Relaxed structures from a DFT study of an adlayer of atomic H on N/Ti-terminated TiN(100)

They can include metastable forms and reference structures, such as a clean host or a free molecule. Learned potentials proposed many of the starting structures, and made any amorphous part.

A slab (H18N48Ti48), relaxed in rev-vdW-DF2 with the first 48 atoms held:
114
Lattice="10.7848 0 0 -4.148 9.9552 0 0 0 22.5" pbc="T T F"
N 0.01 0 6
Ti 2.084 0.415 6
N 4.158 0.83 6
Ti 6.232 1.244 6
N 8.306 1.659 6
Ti -0.405 2.074 6
N 1.669 2.489 6
Ti 3.743 2.904 6
N 5.817 3.318 6
Ti 7.891 3.733 6
N -0.82 4.148 6
Ti 1.254 4.563 6
N 3.328 4.978 6
Ti 5.402 5.392 6
N 7.476 5.807 6
Ti -1.234 6.222 6
N 0.84 6.637 6
Ti 2.914 7.052 6
N 4.988 7.466 6
Ti 7.062 7.881 6
N -1.649 8.296 6
Ti 0.425 8.711 6
N 2.499 9.126 6
Ti 4.573 9.54 6
Ti 0.01 0 8.115
N 2.084 0.415 8.115
Ti 4.158 0.83 8.115
N 6.232 1.244 8.115
Ti 8.306 1.659 8.115
N -0.405 2.074 8.115
Ti 1.669 2.489 8.115
N 3.743 2.904 8.115
Ti 5.817 3.318 8.115
N 7.891 3.733 8.115
Ti -0.82 4.148 8.115
N 1.254 4.563 8.115
Ti 3.328 4.978 8.115
N 5.402 5.392 8.115
Ti 7.476 5.807 8.115
N -1.234 6.222 8.115
Ti 0.84 6.637 8.115
N 2.914 7.052 8.115
Ti 4.988 7.466 8.115
N 7.062 7.881 8.115
Ti -1.649 8.296 8.115
N 0.425 8.711 8.115
Ti 2.499 9.126 8.115
N 4.573 9.54 8.115
N 0.006 0.001 10.244
Ti 2.088 0.412 10.218
N 4.163 0.826 10.228
N 8.295 1.66 10.236
N 1.662 2.486 10.248
Ti 3.742 2.87 10.215
N 5.815 3.319 10.245
Ti 7.926 3.735 10.215
N -0.817 4.144 10.231
Ti 1.225 4.557 10.214
N 3.324 4.974 10.225
Ti 5.407 5.409 10.23
N 7.478 5.815 10.228
Ti -1.231 6.202 10.22
N 0.839 6.638 10.229
Ti 2.916 7.075 10.225
N 4.99 7.474 10.241
Ti 7.054 7.897 10.229
N -1.644 8.287 10.231
Ti 0.433 8.732 10.224
N 2.505 9.125 10.24
Ti 6.238 1.206 10.253
Ti -0.432 2.067 10.256
Ti 4.567 9.562 10.267
Ti 1.73 2.53 12.237
Ti 5.759 3.403 12.226
Ti 3.314 4.981 12.235
Ti 8.265 1.835 12.331
N 3.742 2.915 12.349
N 1.268 4.561 12.34
Ti 7.49 5.812 12.254
Ti 0.836 6.613 12.258
Ti 5.006 7.377 12.266
Ti -1.607 8.267 12.261
N 2.091 0.416 12.367
Ti 4.071 0.827 12.393
N 6.237 1.275 12.433
N -0.385 2.092 12.435
N 7.878 3.764 12.353
Ti -0.791 4.267 12.404
N 5.404 5.387 12.382
N -1.23 6.239 12.36
N 2.915 7.026 12.366
N 7.076 7.865 12.365
N 0.419 8.697 12.35
Ti 2.417 8.968 12.366
N 4.581 9.507 12.382
Ti -3.995 9.849 12.367
H 4.498 9.824 13.384
H 6.214 0.992 13.45
H -0.557 1.896 13.457
H 10.735 0.021 14.135
H 8.331 1.56 14.092
H 2.545 9.152 14.131
H 4.16 0.903 14.166
H -0.747 4.223 14.181
H 3.439 4.542 14.531
H 7.905 5.451 14.486
H 7.299 5.917 14.539
H 0.619 6.289 14.504
H 1.014 6.949 14.506
H 4.773 7.309 14.532
H 5.372 7.785 14.483
H -1.723 8.066 14.523
H -1.311 8.711 14.478
H 3.111 5.23 14.553

A slab (H18N48Ti48), relaxed in rev-vdW-DF2 with the first 48 atoms held:
114
Lattice="10.7848 0 0 -4.148 9.9552 0 0 0 22.5" pbc="T T F"
N 0.01 0 6
Ti 2.084 0.415 6
N 4.158 0.83 6
Ti 6.232 1.244 6
N 8.306 1.659 6
Ti -0.405 2.074 6
N 1.669 2.489 6
Ti 3.743 2.904 6
N 5.817 3.318 6
Ti 7.891 3.733 6
N -0.82 4.148 6
Ti 1.254 4.563 6
N 3.328 4.978 6
Ti 5.402 5.392 6
N 7.476 5.807 6
Ti -1.234 6.222 6
N 0.84 6.637 6
Ti 2.914 7.052 6
N 4.988 7.466 6
Ti 7.062 7.881 6
N -1.649 8.296 6
Ti 0.425 8.711 6
N 2.499 9.126 6
Ti 4.573 9.54 6
Ti 0.01 0 8.115
N 2.084 0.415 8.115
Ti 4.158 0.83 8.115
N 6.232 1.244 8.115
Ti 8.306 1.659 8.115
N -0.405 2.074 8.115
Ti 1.669 2.489 8.115
N 3.743 2.904 8.115
Ti 5.817 3.318 8.115
N 7.891 3.733 8.115
Ti -0.82 4.148 8.115
N 1.254 4.563 8.115
Ti 3.328 4.978 8.115
N 5.402 5.392 8.115
Ti 7.476 5.807 8.115
N -1.234 6.222 8.115
Ti 0.84 6.637 8.115
N 2.914 7.052 8.115
Ti 4.988 7.466 8.115
N 7.062 7.881 8.115
Ti -1.649 8.296 8.115
N 0.425 8.711 8.115
Ti 2.499 9.126 8.115
N 4.573 9.54 8.115
N 4.148 0.822 10.227
Ti 6.205 1.266 10.202
N 8.3 1.662 10.227
Ti -0.406 2.067 10.208
N 1.673 2.49 10.226
N 5.819 3.322 10.215
N -0.821 4.157 10.231
N 3.335 4.975 10.211
N 7.481 5.819 10.205
N 0.837 6.635 10.21
Ti 2.906 7.02 10.201
N 4.995 7.468 10.237
N -1.646 8.292 10.194
N 2.498 9.123 10.218
Ti 4.599 9.541 10.196
N -4.141 9.95 10.217
Ti 2.067 0.381 10.251
Ti 3.768 2.924 10.259
Ti 7.862 3.769 10.261
Ti 1.273 4.594 10.268
Ti 5.412 5.364 10.256
Ti -1.238 6.251 10.253
Ti 7.103 7.884 10.251
Ti 0.391 8.681 10.262
Ti 4.235 0.829 12.246
Ti 8.3 1.606 12.215
Ti 1.599 2.46 12.189
Ti -0.798 4.052 12.232
Ti 4.903 7.521 12.215
Ti 2.558 9.141 12.191
Ti 10.659 0.083 12.335
Ti 5.843 3.165 12.315
Ti 3.326 5.083 12.304
Ti 7.455 5.805 12.285
Ti 0.949 6.649 12.308
Ti -1.641 8.333 12.27
N 2.102 0.437 12.445
N 6.257 1.203 12.359
N -0.429 2.067 12.368
N 3.724 2.867 12.45
N -1.235 6.198 12.422
N 2.931 7.089 12.365
N 7.032 7.882 12.448
N 4.553 9.543 12.373
N 7.909 3.691 12.467
N 1.233 4.528 12.483
N 5.389 5.41 12.453
N 0.452 8.734 12.462
H 1.751 0.221 13.433
H 3.726 3.276 13.434
H -1.18 6.448 13.442
H 7.696 4.061 13.453
H 1.57 4.721 13.479
H 5.503 5.127 13.464
H 7.244 8.006 13.471
H 0.4 8.319 13.453
H 0.166 0.037 14.125
H 5.803 3.33 14.112
H 3.249 4.81 14.115
H 7.499 5.678 14.097
H 0.769 6.758 14.113
H -1.647 8.291 14.079
H 4.021 0.569 14.546
H 4.531 1.14 14.515
H -0.714 3.598 14.535
H -0.835 4.348 14.617

A slab (H22N48Ti48), relaxed in rev-vdW-DF2 with the first 48 atoms held:
118
Lattice="10.7848 0 0 -4.148 9.9552 0 0 0 22.5" pbc="T T F"
N 0.01 0 6
Ti 2.084 0.415 6
N 4.158 0.83 6
Ti 6.232 1.244 6
N 8.306 1.659 6
Ti -0.405 2.074 6
N 1.669 2.489 6
Ti 3.743 2.904 6
N 5.817 3.318 6
Ti 7.891 3.733 6
N -0.82 4.148 6
Ti 1.254 4.563 6
N 3.328 4.978 6
Ti 5.402 5.392 6
N 7.476 5.807 6
Ti -1.234 6.222 6
N 0.84 6.637 6
Ti 2.914 7.052 6
N 4.988 7.466 6
Ti 7.062 7.881 6
N -1.649 8.296 6
Ti 0.425 8.711 6
N 2.499 9.126 6
Ti 4.573 9.54 6
Ti 0.01 0 8.115
N 2.084 0.415 8.115
Ti 4.158 0.83 8.115
N 6.232 1.244 8.115
Ti 8.306 1.659 8.115
N -0.405 2.074 8.115
Ti 1.669 2.489 8.115
N 3.743 2.904 8.115
Ti 5.817 3.318 8.115
N 7.891 3.733 8.115
Ti -0.82 4.148 8.115
N 1.254 4.563 8.115
Ti 3.328 4.978 8.115
N 5.402 5.392 8.115
Ti 7.476 5.807 8.115
N -1.234 6.222 8.115
Ti 0.84 6.637 8.115
N 2.914 7.052 8.115
Ti 4.988 7.466 8.115
N 7.062 7.881 8.115
Ti -1.649 8.296 8.115
N 0.425 8.711 8.115
Ti 2.499 9.126 8.115
N 4.573 9.54 8.115
N 0.014 0.003 10.228
N 4.157 0.827 10.229
Ti 6.217 1.226 10.214
N 8.308 1.657 10.217
Ti -0.392 2.09 10.218
N 1.672 2.487 10.236
Ti 3.727 2.903 10.211
N 5.827 3.319 10.225
Ti 7.922 3.739 10.203
N -0.812 4.154 10.232
N 3.323 4.977 10.232
Ti 5.386 5.398 10.209
N 7.48 5.803 10.228
N 0.835 6.646 10.199
N 4.978 7.464 10.225
Ti 7.076 7.879 10.221
N -1.65 8.289 10.223
N 2.495 9.118 10.238
Ti 4.572 9.539 10.233
Ti 2.116 0.397 10.26
Ti 1.244 4.588 10.274
Ti -1.197 6.229 10.262
Ti 2.877 7.028 10.252
Ti 0.4 8.703 10.258
Ti 10.704 0.008 12.243
Ti 8.296 1.66 12.239
Ti 5.855 3.316 12.211
Ti 7.396 5.771 12.242
Ti 5.051 7.486 12.233
Ti 4.266 0.97 12.342
Ti 1.658 2.488 12.254
Ti 3.486 4.883 12.342
Ti 0.855 6.658 12.273
Ti -1.828 8.273 12.318
Ti 2.585 9.231 12.253
N 2.06 0.429 12.444
N 6.256 1.271 12.37
N -0.407 2.054 12.356
N 3.765 2.91 12.367
N 7.875 3.726 12.351
Ti -0.919 4.002 12.357
N 1.262 4.548 12.432
N 5.421 5.385 12.358
N -1.261 6.216 12.436
N 2.929 7.092 12.431
N 7.026 7.871 12.367
N 0.446 8.728 12.414
N 4.571 9.546 12.384
H 2.423 0.254 13.429
H 1.182 4.851 13.442
H 2.837 6.697 13.416
H 0.152 8.73 13.422
H -0.986 6.147 13.451
H 4.093 0.794 14.135
H -0.828 4.119 14.15
H 3.335 5.154 14.126
H 0.84 6.595 14.079
H -1.676 8.353 14.119
H 8.563 2.135 14.512
H 2.059 2.428 14.519
H 1.315 2.612 14.516
H 7.436 5.429 14.533
H 7.512 6.189 14.52
H 4.845 6.995 14.533
H 2.711 9.024 14.55
H 2.153 9.545 14.499
H -3.836 9.642 14.533
H 10.546 0.217 14.56
H 8.094 1.532 14.569
H 5.165 7.69 14.558

A slab (H22N48Ti48), relaxed in rev-vdW-DF2 with the first 48 atoms held:
118
Lattice="10.7848 0 0 -4.148 9.9552 0 0 0 22.5" pbc="T T F"
N 0.01 0 6
Ti 2.084 0.415 6
N 4.158 0.83 6
Ti 6.232 1.244 6
N 8.306 1.659 6
Ti -0.405 2.074 6
N 1.669 2.489 6
Ti 3.743 2.904 6
N 5.817 3.318 6
Ti 7.891 3.733 6
N -0.82 4.148 6
Ti 1.254 4.563 6
N 3.328 4.978 6
Ti 5.402 5.392 6
N 7.476 5.807 6
Ti -1.234 6.222 6
N 0.84 6.637 6
Ti 2.914 7.052 6
N 4.988 7.466 6
Ti 7.062 7.881 6
N -1.649 8.296 6
Ti 0.425 8.711 6
N 2.499 9.126 6
Ti 4.573 9.54 6
Ti 0.01 0 8.115
N 2.084 0.415 8.115
Ti 4.158 0.83 8.115
N 6.232 1.244 8.115
Ti 8.306 1.659 8.115
N -0.405 2.074 8.115
Ti 1.669 2.489 8.115
N 3.743 2.904 8.115
Ti 5.817 3.318 8.115
N 7.891 3.733 8.115
Ti -0.82 4.148 8.115
N 1.254 4.563 8.115
Ti 3.328 4.978 8.115
N 5.402 5.392 8.115
Ti 7.476 5.807 8.115
N -1.234 6.222 8.115
Ti 0.84 6.637 8.115
N 2.914 7.052 8.115
Ti 4.988 7.466 8.115
N 7.062 7.881 8.115
Ti -1.649 8.296 8.115
N 0.425 8.711 8.115
Ti 2.499 9.126 8.115
N 4.573 9.54 8.115
N 0.009 0.007 10.235
N 4.151 0.835 10.217
N 8.302 1.648 10.204
N 1.67 2.49 10.229
N 5.821 3.314 10.223
Ti 7.9 3.69 10.238
N -0.826 4.147 10.222
Ti 1.25 4.546 10.21
N 3.329 4.983 10.231
Ti 5.398 5.392 10.198
N 7.485 5.8 10.233
Ti -1.217 6.207 10.21
N 0.849 6.642 10.219
N 4.983 7.469 10.217
Ti 7.036 7.888 10.216
N -1.652 8.298 10.22
Ti 0.437 8.732 10.202
N 2.498 9.129 10.215
Ti 2.087 0.449 10.252
Ti 6.226 1.24 10.263
Ti -0.413 2.097 10.253
Ti 3.751 2.888 10.268
Ti 2.932 7.077 10.252
Ti 4.551 9.545 10.259
Ti 7.481 5.863 12.219
Ti 0.789 6.624 12.239
Ti -1.635 8.217 12.234
Ti 6.679 9.838 12.241
Ti 4.169 0.694 12.315
Ti 8.313 1.635 12.284
Ti 1.643 2.624 12.324
Ti 5.778 3.459 12.325
Ti -0.76 4.301 12.346
Ti 3.313 4.992 12.254
N 5.416 5.399 12.345
Ti 5.111 7.377 12.335
N 0.401 8.674 12.348
Ti 2.379 9.072 12.315
N 2.07 0.378 12.427
N 6.231 1.223 12.44
N -0.392 2.053 12.422
N 7.893 3.753 12.42
N 1.257 4.595 12.36
N -1.245 6.233 12.365
N 2.909 7.027 12.439
N 7.093 7.86 12.368
N 4.594 9.524 12.428
N 3.733 2.918 12.451
H 2.126 0.828 13.403
H -0.578 2.268 13.439
H 3.86 2.54 13.443
H 8.025 3.514 13.444
H 3.109 7.387 13.429
H 4.268 9.428 13.432
H 6.217 1.494 13.461
H 4.069 0.918 14.095
H 8.354 1.707 14.076
H 1.699 2.283 14.099
H 5.851 3.281 14.103
H -0.888 4.121 14.121
H 4.938 7.449 14.122
H 2.617 8.985 14.1
H 0.132 0.205 14.546
H 3.023 4.782 14.518
H 3.67 5.192 14.519
H 0.585 6.278 14.507
H 0.934 6.961 14.525
H -1.831 7.993 14.541
H -1.324 8.565 14.518
H 6.487 9.45 14.498

A slab (H22N48Ti48), relaxed in rev-vdW-DF2 with the first 48 atoms held:
118
Lattice="10.7848 0 0 -4.148 9.9552 0 0 0 22.5" pbc="T T F"
N 0.01 0 6
Ti 2.084 0.415 6
N 4.158 0.83 6
Ti 6.232 1.244 6
N 8.306 1.659 6
Ti -0.405 2.074 6
N 1.669 2.489 6
Ti 3.743 2.904 6
N 5.817 3.318 6
Ti 7.891 3.733 6
N -0.82 4.148 6
Ti 1.254 4.563 6
N 3.328 4.978 6
Ti 5.402 5.392 6
N 7.476 5.807 6
Ti -1.234 6.222 6
N 0.84 6.637 6
Ti 2.914 7.052 6
N 4.988 7.466 6
Ti 7.062 7.881 6
N -1.649 8.296 6
Ti 0.425 8.711 6
N 2.499 9.126 6
Ti 4.573 9.54 6
Ti 0.01 0 8.115
N 2.084 0.415 8.115
Ti 4.158 0.83 8.115
N 6.232 1.244 8.115
Ti 8.306 1.659 8.115
N -0.405 2.074 8.115
Ti 1.669 2.489 8.115
N 3.743 2.904 8.115
Ti 5.817 3.318 8.115
N 7.891 3.733 8.115
Ti -0.82 4.148 8.115
N 1.254 4.563 8.115
Ti 3.328 4.978 8.115
N 5.402 5.392 8.115
Ti 7.476 5.807 8.115
N -1.234 6.222 8.115
Ti 0.84 6.637 8.115
N 2.914 7.052 8.115
Ti 4.988 7.466 8.115
N 7.062 7.881 8.115
Ti -1.649 8.296 8.115
N 0.425 8.711 8.115
Ti 2.499 9.126 8.115
N 4.573 9.54 8.115
Ti 2.073 0.414 10.237
N 4.16 0.839 10.225
Ti 6.227 1.259 10.2
N 8.313 1.643 10.233
Ti -0.386 2.073 10.216
N 1.677 2.506 10.233
Ti 3.752 2.937 10.233
N 5.812 3.319 10.223
Ti 7.883 3.741 10.22
N -0.817 4.147 10.218
Ti 1.245 4.591 10.242
N 3.314 4.978 10.225
N 7.475 5.807 10.236
Ti -1.223 6.205 10.242
N 0.832 6.643 10.22
Ti 2.913 7.04 10.216
N 4.989 7.455 10.224
Ti 7.045 7.885 10.245
N -1.651 8.289 10.238
Ti 0.424 8.704 10.234
N 2.505 9.134 10.224
Ti 4.608 9.505 10.23
N -4.136 9.949 10.219
Ti 5.382 5.387 10.284
Ti 4.171 0.775 12.239
Ti 8.313 1.698 12.217
Ti 1.627 2.402 12.246
Ti 7.493 5.716 12.244
Ti 2.438 9.132 12.246
Ti 0.093 0.117 12.327
N 6.247 1.224 12.334
Ti 5.937 3.207 12.34
Ti -0.888 4.014 12.328
Ti 3.28 5.08 12.321
Ti 0.898 6.776 12.33
Ti 4.867 7.445 12.315
Ti -1.597 8.395 12.251
N 2.111 0.426 12.377
N -0.415 2.064 12.367
N 3.737 2.874 12.387
N 7.893 3.703 12.374
N 1.247 4.55 12.412
N -1.258 6.241 12.404
N 2.898 7.079 12.378
N 7.101 7.868 12.398
N 0.426 8.741 12.381
N 4.554 9.553 12.441
N 5.415 5.383 12.457
H 3.816 3.269 13.374
H 1.011 4.74 13.423
H -0.904 6.053 13.389
H 6.705 7.943 13.381
H 4.909 9.455 13.438
H 5.213 5.125 13.463
H 5.733 3.279 14.125
H -0.795 4.256 14.111
H 3.368 4.742 14.096
H 0.682 6.602 14.114
H 5.172 7.533 14.097
H 6.582 9.901 14.122
H 4.021 0.637 14.539
H 4.521 1.216 14.49
H 1.368 2.091 14.485
H 1.813 2.714 14.528
H 7.807 5.399 14.494
H 7.274 5.949 14.531
H -1.288 8.168 14.531
H -1.931 8.587 14.524
H 2.41 8.714 14.516
H 2.52 9.471 14.527

A slab (H22N48Ti48), relaxed in rev-vdW-DF2 with the first 48 atoms held:
118
Lattice="10.7848 0 0 -4.148 9.9552 0 0 0 22.5" pbc="T T F"
N 0.01 0 6
Ti 2.084 0.415 6
N 4.158 0.83 6
Ti 6.232 1.244 6
N 8.306 1.659 6
Ti -0.405 2.074 6
N 1.669 2.489 6
Ti 3.743 2.904 6
N 5.817 3.318 6
Ti 7.891 3.733 6
N -0.82 4.148 6
Ti 1.254 4.563 6
N 3.328 4.978 6
Ti 5.402 5.392 6
N 7.476 5.807 6
Ti -1.234 6.222 6
N 0.84 6.637 6
Ti 2.914 7.052 6
N 4.988 7.466 6
Ti 7.062 7.881 6
N -1.649 8.296 6
Ti 0.425 8.711 6
N 2.499 9.126 6
Ti 4.573 9.54 6
Ti 0.01 0 8.115
N 2.084 0.415 8.115
Ti 4.158 0.83 8.115
N 6.232 1.244 8.115
Ti 8.306 1.659 8.115
N -0.405 2.074 8.115
Ti 1.669 2.489 8.115
N 3.743 2.904 8.115
Ti 5.817 3.318 8.115
N 7.891 3.733 8.115
Ti -0.82 4.148 8.115
N 1.254 4.563 8.115
Ti 3.328 4.978 8.115
N 5.402 5.392 8.115
Ti 7.476 5.807 8.115
N -1.234 6.222 8.115
Ti 0.84 6.637 8.115
N 2.914 7.052 8.115
Ti 4.988 7.466 8.115
N 7.062 7.881 8.115
Ti -1.649 8.296 8.115
N 0.425 8.711 8.115
Ti 2.499 9.126 8.115
N 4.573 9.54 8.115
N 4.148 0.83 10.243
Ti 6.216 1.267 10.223
N 8.311 1.661 10.232
Ti -0.372 2.041 10.239
N 1.672 2.482 10.236
Ti 3.753 2.901 10.215
N 5.822 3.333 10.221
Ti 7.874 3.738 10.213
N -0.812 4.133 10.229
Ti 1.272 4.55 10.229
N 3.342 4.989 10.235
Ti 5.431 5.396 10.241
N 7.477 5.803 10.225
Ti -1.254 6.224 10.218
N 0.843 6.643 10.229
Ti 2.931 7.059 10.217
N 4.988 7.456 10.23
N -1.657 8.299 10.23
Ti 0.386 8.737 10.237
N 2.481 9.132 10.227
Ti 4.581 9.525 10.223
N -4.135 9.946 10.232
Ti 2.076 0.41 10.264
Ti 7.057 7.878 10.259
Ti -0.805 4.195 12.245
Ti 0.865 6.571 12.243
Ti 2.538 9.15 12.243
Ti 8.223 1.662 12.253
N 7.912 3.719 12.33
Ti 3.282 4.975 12.263
Ti 7.585 5.706 12.347
N 2.884 7.057 12.341
Ti -1.608 8.161 12.336
Ti 6.502 9.933 12.339
N 2.092 0.431 12.387
Ti 4.237 0.957 12.355
N 6.236 1.247 12.37
N -0.429 2.088 12.408
Ti 1.755 2.62 12.358
N 3.756 2.927 12.363
Ti 5.833 3.258 12.394
N 1.257 4.578 12.373
N 5.388 5.398 12.397
N -1.217 6.196 12.365
Ti 4.845 7.518 12.368
N 7.051 7.884 12.434
N 0.435 8.685 12.395
N 4.539 9.55 12.371
H 1.996 0.292 13.421
H -0.067 1.909 13.401
H 5.683 5.462 13.417
H 0.223 9.127 13.382
H 7.011 7.704 13.471
H 0.016 0.147 14.104
H 4.228 0.478 14.091
H 1.482 2.497 14.12
H 5.839 3.387 14.15
H 7.349 5.813 14.106
H 4.915 7.352 14.137
H -1.58 8.334 14.102
H 8.501 1.442 14.505
H 7.919 1.943 14.486
H -0.503 4.024 14.521
H -1.187 4.371 14.501
H 3.161 4.619 14.5
H 3.47 5.322 14.501
H 1.108 6.513 14.531
H 0.407 6.821 14.496
H 2.865 8.912 14.491
H 2.27 9.397 14.518

A slab (H22N48Ti48), relaxed in rev-vdW-DF2 with the first 48 atoms held:
118
Lattice="10.7848 0 0 -4.148 9.9552 0 0 0 22.5" pbc="T T F"
N 0.01 0 6
Ti 2.084 0.415 6
N 4.158 0.83 6
Ti 6.232 1.244 6
N 8.306 1.659 6
Ti -0.405 2.074 6
N 1.669 2.489 6
Ti 3.743 2.904 6
N 5.817 3.318 6
Ti 7.891 3.733 6
N -0.82 4.148 6
Ti 1.254 4.563 6
N 3.328 4.978 6
Ti 5.402 5.392 6
N 7.476 5.807 6
Ti -1.234 6.222 6
N 0.84 6.637 6
Ti 2.914 7.052 6
N 4.988 7.466 6
Ti 7.062 7.881 6
N -1.649 8.296 6
Ti 0.425 8.711 6
N 2.499 9.126 6
Ti 4.573 9.54 6
Ti 0.01 0 8.115
N 2.084 0.415 8.115
Ti 4.158 0.83 8.115
N 6.232 1.244 8.115
Ti 8.306 1.659 8.115
N -0.405 2.074 8.115
Ti 1.669 2.489 8.115
N 3.743 2.904 8.115
Ti 5.817 3.318 8.115
N 7.891 3.733 8.115
Ti -0.82 4.148 8.115
N 1.254 4.563 8.115
Ti 3.328 4.978 8.115
N 5.402 5.392 8.115
Ti 7.476 5.807 8.115
N -1.234 6.222 8.115
Ti 0.84 6.637 8.115
N 2.914 7.052 8.115
Ti 4.988 7.466 8.115
N 7.062 7.881 8.115
Ti -1.649 8.296 8.115
N 0.425 8.711 8.115
Ti 2.499 9.126 8.115
N 4.573 9.54 8.115
Ti 2.092 0.43 10.224
N 4.162 0.834 10.238
N 8.297 1.652 10.231
Ti -0.408 2.076 10.225
N 1.67 2.487 10.227
N 5.813 3.315 10.248
Ti 7.895 3.721 10.235
N -0.808 4.156 10.232
Ti 1.29 4.537 10.245
N 3.333 4.968 10.238
Ti 5.388 5.405 10.229
N 7.481 5.814 10.224
Ti -1.229 6.215 10.219
N 0.842 6.625 10.235
Ti 2.937 7.056 10.224
N 4.99 7.481 10.229
Ti 7.03 7.882 10.212
N -1.657 8.289 10.223
Ti 0.439 8.725 10.221
N 2.497 9.125 10.23
Ti 4.538 9.539 10.249
N 6.635 9.949 10.237
Ti 6.23 1.223 10.257
Ti 3.728 2.889 10.255
Ti 7.49 5.828 12.246
Ti 0.799 6.688 12.25
Ti -1.653 8.288 12.242
Ti 1.57 2.375 12.337
Ti 5.888 3.418 12.26
Ti -0.887 4.166 12.256
N 7.082 7.887 12.316
Ti 2.433 8.998 12.341
Ti -4.078 9.941 12.261
N 2.074 0.389 12.368
Ti 4.081 0.713 12.374
N 6.229 1.277 12.39
Ti 8.393 1.781 12.355
N -0.404 2.076 12.36
N 3.765 2.918 12.389
N 7.895 3.771 12.37
N 1.233 4.577 12.403
Ti 3.411 5.109 12.355
N 5.427 5.413 12.38
N -1.232 6.227 12.352
N 2.916 7.056 12.367
Ti 5.055 7.415 12.405
N 0.41 8.691 12.369
N 4.59 9.558 12.4
H 6.297 1 13.407
H 3.538 2.827 13.412
H 1.579 4.361 13.388
H 4.27 9.55 13.413
H 4.196 0.911 14.133
H 8.271 1.681 14.134
H 1.684 2.618 14.104
H 3.196 4.882 14.115
H 2.618 9.268 14.094
H 5.19 7.595 14.164
H 0.24 0.308 14.492
H 6.181 3.192 14.505
H -1.114 3.693 14.476
H 5.573 3.66 14.501
H -0.742 4.362 14.53
H 7.664 5.707 14.534
H 7.043 6.156 14.481
H 1.314 6.598 14.502
H 0.558 6.715 14.526
H -1.833 8.101 14.537
H -1.368 8.709 14.498
H 6.509 9.589 14.492

A slab (H22N48Ti48), relaxed in rev-vdW-DF2 with the first 48 atoms held:
118
Lattice="10.7848 0 0 -4.148 9.9552 0 0 0 22.5" pbc="T T F"
N 0.01 0 6
Ti 2.084 0.415 6
N 4.158 0.83 6
Ti 6.232 1.244 6
N 8.306 1.659 6
Ti -0.405 2.074 6
N 1.669 2.489 6
Ti 3.743 2.904 6
N 5.817 3.318 6
Ti 7.891 3.733 6
N -0.82 4.148 6
Ti 1.254 4.563 6
N 3.328 4.978 6
Ti 5.402 5.392 6
N 7.476 5.807 6
Ti -1.234 6.222 6
N 0.84 6.637 6
Ti 2.914 7.052 6
N 4.988 7.466 6
Ti 7.062 7.881 6
N -1.649 8.296 6
Ti 0.425 8.711 6
N 2.499 9.126 6
Ti 4.573 9.54 6
Ti 0.01 0 8.115
N 2.084 0.415 8.115
Ti 4.158 0.83 8.115
N 6.232 1.244 8.115
Ti 8.306 1.659 8.115
N -0.405 2.074 8.115
Ti 1.669 2.489 8.115
N 3.743 2.904 8.115
Ti 5.817 3.318 8.115
N 7.891 3.733 8.115
Ti -0.82 4.148 8.115
N 1.254 4.563 8.115
Ti 3.328 4.978 8.115
N 5.402 5.392 8.115
Ti 7.476 5.807 8.115
N -1.234 6.222 8.115
Ti 0.84 6.637 8.115
N 2.914 7.052 8.115
Ti 4.988 7.466 8.115
N 7.062 7.881 8.115
Ti -1.649 8.296 8.115
N 0.425 8.711 8.115
Ti 2.499 9.126 8.115
N 4.573 9.54 8.115
Ti 2.082 0.412 10.245
N 4.149 0.836 10.192
Ti 6.204 1.235 10.247
N 8.306 1.659 10.241
Ti -0.377 2.083 10.247
N 1.678 2.483 10.192
Ti 3.745 2.906 10.245
N 5.816 3.319 10.201
Ti 7.889 3.763 10.247
N -0.82 4.148 10.198
Ti 1.257 4.533 10.247
N 3.33 4.976 10.201
Ti 5.401 5.389 10.245
N 7.467 5.813 10.192
Ti -1.262 6.213 10.247
N 0.84 6.637 10.241
Ti 2.941 7.061 10.247
N 4.997 7.46 10.192
Ti 7.063 7.884 10.245
N -1.651 8.297 10.201
Ti 0.422 8.74 10.247
N 2.499 9.126 10.198
Ti 4.575 9.511 10.247
N -4.137 9.954 10.2
Ti 8.306 1.659 12.216
Ti 0.84 6.637 12.216
Ti 10.767 0.018 12.292
Ti 4.144 0.839 12.279
Ti 1.684 2.479 12.278
Ti 5.845 3.3 12.293
Ti -0.82 4.148 12.291
Ti 3.301 4.996 12.293
Ti 7.462 5.817 12.279
Ti 5.002 7.456 12.278
Ti -1.622 8.277 12.293
Ti 2.499 9.125 12.291
N 2.084 0.415 12.44
N 6.255 1.245 12.443
N -0.428 2.073 12.442
N 3.743 2.903 12.44
N 7.899 3.711 12.443
N 1.246 4.584 12.442
N 5.403 5.392 12.44
N -1.211 6.223 12.443
N 2.89 7.05 12.442
N 7.062 7.881 12.44
N 0.433 8.689 12.443
N 4.565 9.562 12.442
H 1.987 0.276 13.483
H 5.931 1.156 13.46
H -0.106 2.165 13.46
H 3.836 3.042 13.483
H 7.857 4.045 13.46
H 1.286 4.251 13.459
H 5.31 5.253 13.483
H -1.535 6.134 13.46
H 3.215 7.142 13.459
H 7.153 8.024 13.483
H 0.389 9.023 13.46
H 4.603 9.229 13.46
H 0.003 0.005 14.083
H 4.282 0.746 14.07
H 1.545 2.572 14.069
H 5.825 3.312 14.083
H -0.819 4.147 14.085
H 3.32 4.982 14.084
H 7.6 5.724 14.07
H 4.862 7.548 14.069
H -1.64 8.289 14.083
H 2.501 9.125 14.085
